Relaxed structures from a DFT study of interstitial F at the Σ11 (113)[1-10] symmetric tilt grain boundary in L12 Al3Sc

They can include metastable forms and reference structures, such as a clean host or a free molecule. Learned potentials proposed many of the starting structures, and made any amorphous part.

A periodic cell (Al132FSc44), relaxed in r2SCAN with the first 24 atoms held:
177
Lattice="11.5587 0 0 -2.8897 9.5839 0 0 0 27.6791" pbc="T T T"
Al 4.335 4.705 0
Al 10.114 4.705 0
Sc 1.445 4.833 0
Sc 7.224 4.833 0
Al 0.033 9.565 0
Al 2.856 9.565 0
Al 5.812 9.565 0
Al 8.636 9.565 0
Al -0.01 2.573 1.354
Al 2.9 2.573 1.354
Al 5.769 2.573 1.354
Al 8.679 2.573 1.354
Al 1.445 7.404 1.386
Al 7.224 7.404 1.386
Sc -1.445 7.397 1.471
Sc 4.335 7.397 1.471
Sc -1.445 7.397 26.208
Sc 4.335 7.397 26.208
Al -0.01 2.573 26.325
Al 2.9 2.573 26.325
Al 5.769 2.573 26.325
Al 8.679 2.573 26.325
Al 1.445 7.404 26.293
Al 7.224 7.404 26.293
Al 0.008 5.19 2.546
Al 2.882 5.19 2.547
Al 5.788 5.19 2.547
Al 8.662 5.19 2.546
Sc 4.334 0.412 2.609
Sc 10.113 0.412 2.609
Al 1.445 0.467 2.55
Al 7.224 0.467 2.552
Sc 1.445 3.05 3.826
Al 4.335 3.051 3.801
Sc 7.225 3.05 3.826
Al 10.114 3.052 3.801
Al 0.003 7.846 3.843
Al 2.887 7.846 3.844
Al 5.783 7.846 3.845
Al 8.665 7.847 3.845
Sc -1.445 5.665 5.026
Al 1.445 5.668 5.036
Sc 4.336 5.662 5.028
Al 7.224 5.67 5.039
Al 0.001 0.878 5.054
Al 2.887 0.877 5.053
Al 5.783 0.877 5.053
Al 8.667 0.878 5.055
Al -0.004 3.497 6.288
Al 2.891 3.496 6.288
Al 5.78 3.497 6.29
Al 8.672 3.499 6.29
Al -1.445 8.276 6.298
Sc 1.444 8.281 6.286
Al 4.336 8.275 6.297
Sc 7.224 8.286 6.293
Sc 1.44 1.312 7.507
Al 4.335 1.316 7.498
Sc 7.23 1.313 7.509
Al 10.113 1.321 7.512
Al -0.006 6.101 7.515
Al 2.894 6.099 7.516
Al 5.778 6.101 7.52
Al 8.671 6.103 7.519
Al -0.003 8.712 8.742
Al 2.892 8.711 8.743
Al 1.442 3.924 8.77
Sc 4.335 3.929 8.777
Al 7.227 3.929 8.773
Sc 10.113 3.934 8.779
Al 5.783 8.722 8.755
Al 8.667 8.722 8.756
Al 2.867 1.737 9.931
Al 5.801 1.738 9.931
Al 0.004 1.757 9.973
Al 8.667 1.758 9.973
Al -1.447 6.549 10.01
Sc 1.441 6.538 9.975
Al 4.336 6.545 10.007
Sc 7.226 6.556 9.987
Al 1.441 9.085 11.219
Sc -1.439 9.188 11.213
Sc 4.329 9.192 11.212
Al 0.001 4.408 11.267
Al 2.876 4.405 11.261
Al 5.792 4.412 11.265
Al 8.666 4.414 11.267
Al 7.227 9.149 11.261
Sc 4.333 2.072 12.273
Al 1.439 2.209 12.449
Al 7.23 2.214 12.448
Sc 10.115 2.211 12.361
Al -0.014 7.021 12.473
Al 2.877 7.034 12.461
Al 8.681 7.036 12.476
Al 5.794 7.053 12.464
Al 0.028 0.041 13.839
Al 2.849 0.017 13.837
Al 5.819 0.028 13.839
Al 8.635 0.052 13.838
F 4.324 3.395 13.842
Sc 1.391 4.807 13.838
Sc 7.278 4.822 13.838
Al -1.446 4.904 13.837
Al 4.339 5.197 13.832
Al 1.434 2.207 15.226
Al 7.226 2.214 15.229
Al -0.015 7.019 15.203
Al 2.879 7.031 15.216
Al 8.68 7.035 15.2
Al 5.791 7.05 15.212
Sc 10.11 2.21 15.316
Sc 4.329 2.068 15.407
Al 0.001 4.406 16.41
Al 2.874 4.404 16.417
Al 5.792 4.409 16.412
Al 8.664 4.413 16.411
Al 7.225 9.146 16.414
Al 1.44 9.081 16.457
Sc -1.44 9.187 16.463
Sc 4.327 9.191 16.465
Al 2.865 1.734 17.749
Al 5.798 1.737 17.747
Al 0.001 1.755 17.705
Al 8.665 1.756 17.705
Al -1.448 6.548 17.668
Sc 1.44 6.536 17.702
Al 4.335 6.543 17.671
Sc 7.226 6.554 17.69
Al 1.44 3.923 18.908
Sc 4.333 3.927 18.901
Al 7.225 3.928 18.904
Sc 10.112 3.933 18.899
Al -0.006 8.71 18.935
Al 2.89 8.709 18.935
Al 5.781 8.72 18.922
Al 8.665 8.721 18.921
Sc 1.438 1.311 20.171
Al 4.333 1.316 20.181
Sc 7.229 1.312 20.169
Al 10.113 1.321 20.166
Al -0.007 6.1 20.163
Al 2.893 6.098 20.163
Al 5.777 6.099 20.157
Al 8.67 6.102 20.158
Al -0.005 3.497 21.389
Al 2.89 3.496 21.39
Al 5.778 3.496 21.388
Al 8.671 3.498 21.388
Al -1.447 8.274 21.38
Sc 1.443 8.28 21.392
Al 4.334 8.274 21.38
Sc 7.223 8.284 21.385
Al 0.001 0.877 22.624
Al 2.887 0.877 22.626
Al 5.782 0.876 22.625
Al 8.667 0.878 22.624
Al 1.444 5.667 22.643
Al 7.223 5.668 22.639
Sc -1.446 5.663 22.652
Sc 4.334 5.661 22.65
Al 0.002 7.846 23.835
Al 2.888 7.845 23.835
Al 5.781 7.846 23.833
Al 8.666 7.846 23.834
Sc 1.443 3.05 23.853
Al 4.334 3.05 23.877
Sc 7.224 3.05 23.852
Al 10.113 3.05 23.878
Sc 4.335 0.412 25.07
Sc 10.114 0.412 25.069
Al 1.445 0.468 25.13
Al 7.224 0.467 25.128
Al 0.008 5.189 25.132
Al 2.88 5.191 25.132
Al 5.787 5.189 25.131
Al 8.66 5.19 25.132

A periodic cell (Al132FSc44), relaxed in r2SCAN with the first 24 atoms held:
177
Lattice="11.5587 0 0 -2.8897 9.5839 0 0 0 27.6791" pbc="T T T"
Al 4.335 4.705 0
Al 10.114 4.705 0
Sc 1.445 4.833 0
Sc 7.224 4.833 0
Al 0.033 9.565 0
Al 2.856 9.565 0
Al 5.812 9.565 0
Al 8.636 9.565 0
Al -0.01 2.573 1.354
Al 2.9 2.573 1.354
Al 5.769 2.573 1.354
Al 8.679 2.573 1.354
Al 1.445 7.404 1.386
Al 7.224 7.404 1.386
Sc -1.445 7.397 1.471
Sc 4.335 7.397 1.471
Sc -1.445 7.397 26.208
Sc 4.335 7.397 26.208
Al -0.01 2.573 26.325
Al 2.9 2.573 26.325
Al 5.769 2.573 26.325
Al 8.679 2.573 26.325
Al 1.445 7.404 26.293
Al 7.224 7.404 26.293
Al 0.006 5.189 2.548
Al 2.883 5.19 2.545
Al 5.788 5.189 2.546
Al 8.664 5.19 2.549
Sc 4.335 0.413 2.612
Sc 10.114 0.414 2.613
Al 1.444 0.468 2.555
Al 7.225 0.467 2.554
Al 4.335 3.05 3.803
Sc 7.225 3.05 3.831
Sc 1.445 3.051 3.829
Al 10.115 3.051 3.806
Al 0.001 7.85 3.849
Al 2.886 7.85 3.848
Al 5.784 7.849 3.847
Al 8.668 7.85 3.849
Sc -1.444 5.666 5.034
Al 1.444 5.672 5.034
Sc 4.335 5.663 5.019
Al 7.227 5.673 5.035
Al 0.003 0.881 5.063
Al 2.885 0.879 5.063
Al 5.784 0.877 5.063
Al 8.666 0.879 5.064
Al 0.001 3.499 6.296
Al 2.891 3.497 6.291
Al 5.778 3.496 6.293
Al 8.671 3.498 6.298
Al -1.444 8.281 6.308
Sc 1.444 8.289 6.3
Al 4.336 8.275 6.315
Sc 7.226 8.289 6.299
Sc 1.446 1.32 7.532
Al 4.335 1.323 7.517
Sc 7.224 1.316 7.533
Al 10.114 1.327 7.518
Al 0 6.105 7.523
Al 2.883 6.091 7.5
Al 5.788 6.09 7.5
Al 8.669 6.105 7.521
Al 1.446 3.934 8.787
Sc 4.335 3.922 8.777
Al 7.223 3.934 8.788
Sc 10.113 3.938 8.784
Al 0.006 8.733 8.763
Al 2.883 8.733 8.771
Al 5.786 8.731 8.768
Al 8.666 8.731 8.763
Al 4.335 6.534 9.831
Al 0.005 1.766 9.979
Al 2.887 1.77 9.987
Al 5.779 1.767 9.991
Al 8.672 1.762 9.985
Al -1.444 6.552 9.995
Sc 1.434 6.563 9.995
Sc 7.234 6.559 9.995
Sc -1.445 9.2 11.21
Sc 4.335 9.213 11.221
Al 0.01 4.413 11.275
Al 8.665 4.41 11.279
Al 2.891 4.455 11.29
Al 5.774 4.452 11.294
Al 7.237 9.146 11.283
Al 1.433 9.153 11.287
Al 1.449 2.204 12.44
Sc 4.329 2.243 12.376
Al 7.226 2.205 12.44
Sc 10.125 2.22 12.371
F 4.333 7.324 12.36
Al -0.111 7.001 12.473
Al 8.78 6.999 12.473
Al 6.128 7.049 12.601
Al 2.538 7.051 12.604
Al 0.035 0.032 13.835
Al 2.851 0.029 13.832
Al -1.446 4.876 13.85
Al 5.767 0.087 13.872
Al 8.677 0.089 13.873
Sc 1.439 4.737 13.863
Sc 7.229 4.743 13.864
Al 4.332 4.79 13.961
Al 1.436 2.171 15.223
Al 7.22 2.187 15.242
Al -0.007 7.01 15.191
Al 2.905 6.979 15.235
Al 5.761 6.982 15.235
Al 8.672 7.013 15.192
Sc 4.324 2.176 15.343
Sc 10.111 2.204 15.325
Al 0.008 4.396 16.409
Al 2.874 4.378 16.427
Al 5.786 4.38 16.427
Al 8.658 4.401 16.411
Al 1.442 9.118 16.413
Al 7.222 9.124 16.406
Sc 4.332 9.174 16.449
Sc -1.447 9.169 16.455
Al -0.001 1.738 17.701
Al 2.88 1.736 17.709
Al 5.784 1.739 17.711
Al 8.662 1.74 17.706
Al -1.447 6.537 17.655
Sc 1.441 6.536 17.685
Al 4.333 6.533 17.674
Sc 7.223 6.537 17.684
Al 1.441 3.919 18.907
Sc 4.331 3.919 18.905
Al 7.223 3.918 18.906
Sc 10.113 3.926 18.89
Al -0.003 8.708 18.916
Al 2.888 8.71 18.915
Al 5.779 8.713 18.913
Al 8.663 8.711 18.913
Sc 1.442 1.304 20.154
Al 4.333 1.31 20.165
Sc 7.223 1.306 20.159
Al 10.111 1.312 20.159
Al -0.006 6.094 20.152
Al 2.889 6.092 20.156
Al 5.776 6.093 20.155
Al 8.67 6.094 20.152
Al -0.004 3.49 21.382
Al 2.889 3.489 21.386
Al 5.777 3.49 21.386
Al 8.67 3.491 21.383
Al -1.447 8.27 21.372
Sc 1.443 8.277 21.38
Al 4.334 8.269 21.371
Sc 7.222 8.277 21.378
Al 0.002 0.872 22.616
Al 2.885 0.873 22.618
Al 5.781 0.872 22.618
Al 8.666 0.872 22.617
Sc -1.446 5.659 22.644
Al 1.443 5.663 22.634
Sc 4.333 5.658 22.645
Al 7.223 5.664 22.635
Sc 1.443 3.046 23.848
Sc 7.224 3.046 23.849
Al 0.002 7.843 23.83
Al 2.886 7.842 23.831
Al 5.781 7.843 23.83
Al 8.666 7.842 23.83
Al 4.333 3.047 23.876
Al 10.113 3.048 23.874
Sc 4.334 0.41 25.066
Sc 10.114 0.41 25.066
Al 1.445 0.466 25.125
Al 7.224 0.465 25.126
Al 0.008 5.188 25.128
Al 2.88 5.189 25.129
Al 5.787 5.188 25.128
Al 8.66 5.19 25.129

A periodic cell (Al132FSc44), relaxed in r2SCAN with the first 24 atoms held:
177
Lattice="11.5587 0 0 -2.8897 9.5839 0 0 0 27.6791" pbc="T T T"
Al 4.335 4.705 0
Al 10.114 4.705 0
Sc 1.445 4.833 0
Sc 7.224 4.833 0
Al 0.033 9.565 0
Al 2.856 9.565 0
Al 5.812 9.565 0
Al 8.636 9.565 0
Al -0.01 2.573 1.354
Al 2.9 2.573 1.354
Al 5.769 2.573 1.354
Al 8.679 2.573 1.354
Al 1.445 7.404 1.386
Al 7.224 7.404 1.386
Sc -1.445 7.397 1.471
Sc 4.335 7.397 1.471
Sc -1.445 7.397 26.208
Sc 4.335 7.397 26.208
Al -0.01 2.573 26.325
Al 2.9 2.573 26.325
Al 5.769 2.573 26.325
Al 8.679 2.573 26.325
Al 1.445 7.404 26.293
Al 7.224 7.404 26.293
Al 0.008 5.189 2.548
Al 2.883 5.189 2.547
Al 5.787 5.189 2.549
Al 8.661 5.19 2.548
Sc 4.334 0.412 2.611
Sc 10.113 0.413 2.612
Al 1.445 0.465 2.554
Al 7.224 0.466 2.553
Sc 1.445 3.048 3.827
Sc 7.225 3.049 3.829
Al 4.335 3.05 3.801
Al 10.114 3.052 3.803
Al 0.003 7.844 3.842
Al 2.887 7.845 3.843
Al 5.783 7.845 3.845
Al 8.664 7.845 3.845
Sc -1.446 5.663 5.03
Al 1.445 5.665 5.037
Sc 4.336 5.662 5.03
Al 7.224 5.668 5.043
Al 0.001 0.879 5.058
Al 2.886 0.877 5.057
Al 5.782 0.877 5.058
Al 8.667 0.879 5.06
Al -0.003 3.494 6.292
Al 2.893 3.491 6.29
Al 5.777 3.495 6.293
Al 8.67 3.498 6.296
Al -1.447 8.277 6.293
Sc 1.444 8.28 6.282
Al 4.337 8.277 6.295
Sc 7.224 8.285 6.293
Sc 1.442 1.311 7.516
Al 4.335 1.313 7.513
Sc 7.226 1.314 7.519
Al 10.113 1.32 7.516
Al -0.004 6.095 7.515
Al 2.893 6.097 7.514
Al 5.778 6.101 7.522
Al 8.668 6.099 7.524
Al -0.001 8.707 8.732
Al 2.891 8.707 8.733
Al 1.443 3.923 8.763
Sc 4.333 3.93 8.783
Al 7.224 3.933 8.775
Sc 10.113 3.933 8.792
Al 5.783 8.718 8.754
Al 8.664 8.718 8.755
Al 0.002 1.751 9.973
Al 2.88 1.752 9.962
Al 5.789 1.753 9.963
Al 8.665 1.754 9.976
Al -1.445 6.537 10.018
Sc 1.444 6.526 9.969
Al 4.333 6.54 10.011
Sc 7.223 6.551 9.999
Al 1.445 9.117 11.114
Sc -1.448 9.178 11.198
Sc 4.336 9.179 11.202
Al 0.013 4.396 11.274
Al 2.882 4.406 11.266
Al 5.784 4.416 11.271
Al 8.655 4.407 11.279
Al 7.223 9.133 11.258
Sc 4.334 2.231 12.316
Sc 10.114 2.21 12.358
Al 1.432 2.171 12.45
Al 7.237 2.177 12.453
Al 0.004 7.011 12.462
Al 2.884 7.009 12.464
Al 5.764 7.024 12.483
Al 8.682 7.026 12.483
Al 8.738 0.057 13.837
Al 11.486 0.053 13.839
F 4.332 0.651 13.838
Sc 1.449 4.743 13.838
Al 4.329 4.846 13.837
Sc 7.218 4.759 13.839
Al -1.441 4.899 13.837
Al -0.355 9.382 13.837
Al 3.241 9.383 13.84
Al 1.428 2.169 15.222
Al 7.233 2.177 15.224
Al 0.003 7.01 15.215
Al 2.885 7.009 15.214
Al 5.763 7.023 15.194
Al 8.682 7.026 15.194
Sc 10.11 2.209 15.319
Sc 4.332 2.23 15.361
Al 0.014 4.395 16.402
Al 2.881 4.407 16.411
Al 5.784 4.415 16.406
Al 8.654 4.408 16.399
Al 7.222 9.133 16.418
Sc -1.448 9.178 16.479
Sc 4.336 9.18 16.476
Al 1.444 9.116 16.562
Al 0.002 1.751 17.703
Al 2.879 1.751 17.716
Al 5.787 1.753 17.714
Al 8.665 1.752 17.703
Al -1.445 6.538 17.66
Sc 1.444 6.525 17.708
Al 4.333 6.54 17.667
Sc 7.223 6.55 17.678
Al 1.443 3.923 18.914
Sc 4.333 3.93 18.894
Al 7.224 3.932 18.902
Sc 10.114 3.932 18.885
Al -0.002 8.706 18.944
Al 2.89 8.707 18.945
Al 5.781 8.717 18.923
Al 8.663 8.717 18.922
Sc 1.442 1.311 20.161
Al 4.334 1.314 20.166
Sc 7.226 1.314 20.159
Al 10.113 1.32 20.163
Al -0.003 6.094 20.162
Al 2.893 6.097 20.164
Al 5.778 6.101 20.155
Al 8.668 6.098 20.154
Al -0.002 3.495 21.385
Al 2.893 3.492 21.388
Al 5.777 3.495 21.385
Al 8.669 3.498 21.383
Al -1.448 8.276 21.384
Sc 1.443 8.28 21.396
Al 4.336 8.276 21.382
Sc 7.223 8.284 21.385
Al 0.001 0.878 22.62
Al 2.887 0.877 22.622
Al 5.782 0.878 22.62
Al 8.668 0.879 22.619
Sc -1.446 5.663 22.648
Al 1.445 5.665 22.641
Sc 4.335 5.662 22.648
Al 7.224 5.667 22.636
Sc 7.224 3.05 23.849
Al 0.003 7.845 23.836
Al 2.887 7.844 23.835
Al 5.783 7.846 23.833
Al 8.665 7.844 23.834
Sc 1.445 3.048 23.851
Al 4.335 3.05 23.877
Al 10.113 3.051 23.875
Sc 4.335 0.412 25.068
Sc 10.114 0.412 25.067
Al 1.445 0.466 25.126
Al 7.224 0.467 25.127
Al 0.008 5.189 25.13
Al 2.881 5.19 25.131
Al 5.787 5.189 25.13
Al 8.66 5.191 25.13

A periodic cell (Al132FSc44), relaxed in r2SCAN with the first 24 atoms held:
177
Lattice="11.5587 0 0 -2.8897 9.5839 0 0 0 27.6791" pbc="T T T"
Al 4.335 4.705 0
Al 10.114 4.705 0
Sc 1.445 4.833 0
Sc 7.224 4.833 0
Al 0.033 9.565 0
Al 2.856 9.565 0
Al 5.812 9.565 0
Al 8.636 9.565 0
Al -0.01 2.573 1.354
Al 2.9 2.573 1.354
Al 5.769 2.573 1.354
Al 8.679 2.573 1.354
Al 1.445 7.404 1.386
Al 7.224 7.404 1.386
Sc -1.445 7.397 1.471
Sc 4.335 7.397 1.471
Sc -1.445 7.397 26.208
Sc 4.335 7.397 26.208
Al -0.01 2.573 26.325
Al 2.9 2.573 26.325
Al 5.769 2.573 26.325
Al 8.679 2.573 26.325
Al 1.445 7.404 26.293
Al 7.224 7.404 26.293
Al 0.008 5.189 2.547
Al 2.883 5.19 2.547
Al 5.787 5.189 2.548
Al 8.662 5.19 2.546
Sc 4.334 0.412 2.61
Sc 10.113 0.412 2.61
Al 1.445 0.467 2.551
Al 7.224 0.466 2.552
Sc 1.446 3.05 3.826
Sc 7.225 3.049 3.827
Al 4.335 3.05 3.803
Al 10.115 3.05 3.8
Al 0.004 7.845 3.845
Al 2.887 7.846 3.846
Al 5.781 7.845 3.845
Al 8.667 7.846 3.845
Sc -1.445 5.662 5.026
Al 1.445 5.668 5.038
Sc 4.334 5.662 5.031
Al 7.223 5.668 5.035
Al 0.004 0.876 5.054
Al 2.887 0.876 5.057
Al 5.782 0.876 5.057
Al 8.665 0.875 5.057
Al 0.001 3.497 6.286
Al 2.89 3.497 6.291
Al 5.775 3.492 6.289
Al 8.669 3.493 6.287
Al -1.444 8.275 6.3
Sc 1.448 8.283 6.295
Al 4.334 8.273 6.302
Sc 7.222 8.282 6.289
Sc 1.448 1.314 7.512
Al 4.336 1.32 7.508
Sc 7.224 1.307 7.518
Al 10.116 1.318 7.505
Al 0.003 6.096 7.514
Al 2.89 6.098 7.523
Al 5.775 6.095 7.519
Al 8.668 6.096 7.512
Al 8.664 8.72 8.739
Al 1.443 3.925 8.777
Sc 4.331 3.93 8.784
Al 7.219 3.918 8.768
Sc 10.111 3.927 8.767
Al 0.01 8.724 8.75
Al 2.887 8.716 8.761
Al 5.782 8.714 8.756
Al 5.779 1.742 9.975
Al 8.665 1.736 9.962
Al 0.002 1.757 9.951
Al 2.89 1.75 9.966
Al -1.439 6.546 9.966
Sc 1.441 6.546 9.992
Al 4.331 6.538 10.017
Sc 7.218 6.536 9.974
Al 8.631 4.348 11.235
Al 7.227 9.14 11.22
Sc -1.432 9.198 11.174
Sc 4.331 9.171 11.217
Al -0.01 4.412 11.269
Al 2.877 4.407 11.278
Al 5.77 4.393 11.273
Al 1.445 9.121 11.274
Sc 10.104 2.191 12.343
Al 8.709 6.864 12.341
Al 1.454 2.226 12.406
Sc 4.328 2.19 12.362
Al 7.211 2.167 12.442
Al -0.034 7.014 12.476
Al 2.898 7.008 12.483
Al 5.754 6.986 12.481
Al 2.825 0.038 13.838
Al 5.796 0.016 13.839
Al 8.602 0.044 13.838
Al 0.061 0.308 13.839
Sc 7.202 4.692 13.839
Sc 1.423 4.773 13.838
Al -1.475 4.894 13.837
Al 4.31 4.871 13.837
F 8.419 8.02 13.837
Al 7.204 2.167 15.233
Al -0.036 7.015 15.2
Al 2.897 7.009 15.194
Al 5.753 6.986 15.195
Al 1.448 2.227 15.271
Sc 4.321 2.191 15.315
Sc 10.098 2.192 15.333
Al 8.708 6.866 15.335
Al 8.628 4.349 16.442
Al -0.011 4.412 16.408
Al 2.873 4.408 16.4
Al 5.769 4.392 16.404
Al 1.443 9.121 16.401
Al 7.225 9.139 16.455
Sc -1.434 9.198 16.504
Sc 4.329 9.171 16.46
Al 5.776 1.743 17.702
Al 8.663 1.735 17.715
Al -0.002 1.757 17.726
Al 2.887 1.75 17.712
Al -1.44 6.546 17.711
Sc 1.44 6.546 17.686
Al 4.329 6.539 17.66
Sc 7.217 6.536 17.703
Al 1.441 3.926 18.9
Sc 4.33 3.93 18.893
Al 7.217 3.918 18.909
Sc 10.109 3.927 18.911
Al 0.007 8.722 18.927
Al 2.884 8.717 18.916
Al 5.78 8.714 18.921
Al 8.661 8.721 18.939
Sc 1.446 1.315 20.165
Al 4.335 1.321 20.17
Sc 7.222 1.308 20.16
Al 10.114 1.319 20.173
Al 0.002 6.095 20.164
Al 2.888 6.097 20.155
Al 5.774 6.095 20.159
Al 8.665 6.095 20.166
Al -0.001 3.497 21.391
Al 2.888 3.497 21.387
Al 5.773 3.493 21.389
Al 8.668 3.493 21.391
Al -1.446 8.274 21.378
Sc 1.446 8.283 21.383
Al 4.332 8.274 21.376
Sc 7.22 8.281 21.389
Al 0.003 0.875 22.624
Al 2.887 0.877 22.622
Al 5.781 0.877 22.621
Al 8.665 0.876 22.622
Al 1.444 5.668 22.64
Sc 4.332 5.662 22.647
Al 7.221 5.667 22.642
Sc -1.447 5.662 22.652
Al 0.003 7.846 23.833
Al 2.887 7.846 23.832
Al 5.779 7.846 23.833
Al 8.667 7.846 23.834
Sc 1.445 3.05 23.852
Al 4.333 3.05 23.876
Sc 7.223 3.049 23.852
Al 10.114 3.05 23.878
Sc 4.334 0.412 25.069
Sc 10.113 0.412 25.069
Al 1.445 0.467 25.129
Al 7.223 0.467 25.127
Al 0.008 5.188 25.131
Al 2.881 5.19 25.131
Al 5.786 5.189 25.13
Al 8.659 5.191 25.132

A periodic cell (Al132FSc44), relaxed in r2SCAN with the first 24 atoms held:
177
Lattice="11.5587 0 0 -2.8897 9.5839 0 0 0 27.6791" pbc="T T T"
Al 4.335 4.705 0
Al 10.114 4.705 0
Sc 1.445 4.833 0
Sc 7.224 4.833 0
Al 0.033 9.565 0
Al 2.856 9.565 0
Al 5.812 9.565 0
Al 8.636 9.565 0
Al -0.01 2.573 1.354
Al 2.9 2.573 1.354
Al 5.769 2.573 1.354
Al 8.679 2.573 1.354
Al 1.445 7.404 1.386
Al 7.224 7.404 1.386
Sc -1.445 7.397 1.471
Sc 4.335 7.397 1.471
Sc -1.445 7.397 26.208
Sc 4.335 7.397 26.208
Al -0.01 2.573 26.325
Al 2.9 2.573 26.325
Al 5.769 2.573 26.325
Al 8.679 2.573 26.325
Al 1.445 7.404 26.293
Al 7.224 7.404 26.293
Al 0.011 5.189 2.548
Al 2.885 5.189 2.549
Al 5.79 5.188 2.55
Al 8.664 5.188 2.549
Sc 4.338 0.411 2.612
Sc 10.117 0.411 2.611
Al 1.448 0.465 2.553
Al 7.228 0.465 2.554
Sc 1.45 3.047 3.827
Al 4.34 3.049 3.801
Sc 7.23 3.046 3.828
Al 10.119 3.049 3.801
Al 0.01 7.842 3.844
Al 2.892 7.843 3.847
Al 5.786 7.843 3.845
Al 8.669 7.843 3.845
Sc -1.438 5.659 5.03
Al 1.451 5.665 5.043
Sc 4.341 5.659 5.034
Al 7.231 5.662 5.04
Al 0.008 0.875 5.058
Al 2.895 0.875 5.056
Al 5.789 0.873 5.06
Al 8.673 0.874 5.06
Al 0.006 3.494 6.292
Al 2.901 3.493 6.288
Al 5.788 3.488 6.292
Al 8.683 3.485 6.291
Al -1.433 8.274 6.293
Sc 1.453 8.28 6.296
Al 4.342 8.272 6.298
Sc 7.231 8.278 6.289
Sc 1.464 1.315 7.509
Al 4.347 1.312 7.515
Sc 7.237 1.301 7.525
Al 10.128 1.309 7.523
Al 0.002 6.097 7.521
Al 2.894 6.094 7.519
Al 5.784 6.094 7.519
Al 8.68 6.092 7.516
Al 8.708 8.709 8.726
Al 1.456 3.928 8.772
Sc 4.343 3.926 8.78
Al 7.236 3.912 8.76
Sc 10.12 3.929 8.787
Al 0.016 8.718 8.755
Al 2.898 8.703 8.765
Al 5.785 8.705 8.753
Al 2.899 1.748 9.974
Al 5.79 1.727 9.976
Al 8.666 1.746 9.985
Al 0.042 1.767 9.959
Al -1.435 6.538 10.019
Sc 1.441 6.538 9.987
Al 4.34 6.529 10.039
Sc 7.238 6.523 9.969
Al 7.335 9.193 11.069
Al 5.83 4.29 11.22
Sc -1.416 9.187 11.212
Sc 4.335 9.171 11.231
Al 0.014 4.403 11.274
Al 2.886 4.391 11.274
Al 8.681 4.397 11.284
Al 1.458 9.125 11.261
Al 1.466 2.193 12.449
Sc 4.336 2.187 12.369
Sc 10.145 2.209 12.355
Al 5.781 6.701 12.39
Al 7.237 2.171 12.478
Al -0.023 7.015 12.481
Al 2.844 6.97 12.471
Al 8.651 7.027 12.468
F 5.673 8.448 12.941
Al 2.845 0.031 13.846
Al 0.04 0.057 13.835
Sc 1.43 4.758 13.849
Al -1.455 4.898 13.828
Al 5.764 0.069 13.881
Sc 7.218 4.743 13.861
Al 4.314 4.878 13.852
Al 8.588 0.312 14.062
Al 1.431 2.194 15.236
Al -0.031 7.026 15.195
Al 2.904 7.023 15.177
Al 8.648 7.035 15.179
Sc 4.303 2.214 15.331
Sc 10.113 2.247 15.337
Al 7.171 2.255 15.317
Al 5.733 6.922 15.311
Al 0.005 4.421 16.411
Al 2.868 4.415 16.414
Al 5.769 4.4 16.447
Al 8.652 4.432 16.418
Al 1.424 9.133 16.4
Al 7.197 9.128 16.39
Sc -1.462 9.186 16.464
Sc 4.31 9.188 16.478
Al -0.013 1.754 17.708
Al 2.868 1.755 17.708
Al 5.756 1.752 17.722
Al 8.655 1.759 17.721
Al 4.319 6.545 17.698
Sc 7.221 6.548 17.717
Al -1.455 6.558 17.667
Sc 1.434 6.557 17.681
Al 1.43 3.935 18.903
Sc 4.315 3.93 18.909
Al 7.209 3.929 18.91
Sc 10.102 3.941 18.893
Al -0.009 8.724 18.919
Al 2.872 8.724 18.922
Al 5.775 8.728 18.922
Al 8.656 8.726 18.922
Sc 1.434 1.317 20.157
Al 4.321 1.323 20.172
Sc 7.213 1.316 20.164
Al 10.103 1.327 20.169
Al -0.013 6.107 20.154
Al 2.874 6.101 20.162
Al 5.766 6.1 20.164
Al 8.66 6.101 20.164
Al -0.009 3.502 21.384
Al 2.879 3.499 21.39
Al 5.769 3.499 21.391
Al 8.664 3.499 21.39
Al -1.453 8.279 21.373
Sc 1.436 8.287 21.383
Al 4.325 8.278 21.376
Sc 7.215 8.287 21.382
Al -0.004 0.88 22.619
Al 2.878 0.879 22.621
Al 5.775 0.879 22.622
Al 8.661 0.88 22.621
Sc -1.452 5.666 22.648
Al 1.436 5.671 22.64
Sc 4.326 5.665 22.649
Al 7.218 5.671 22.643
Al -0.003 7.849 23.831
Al 2.883 7.848 23.832
Al 5.777 7.848 23.832
Al 8.663 7.848 23.832
Sc 1.44 3.051 23.85
Al 4.329 3.052 23.877
Sc 7.219 3.05 23.853
Al 10.108 3.052 23.875
Sc 4.331 0.413 25.067
Sc 10.111 0.413 25.067
Al 1.442 0.468 25.127
Al 7.221 0.468 25.128
Al 0.005 5.19 25.13
Al 2.878 5.191 25.131
Al 5.783 5.189 25.131
Al 8.657 5.192 25.131
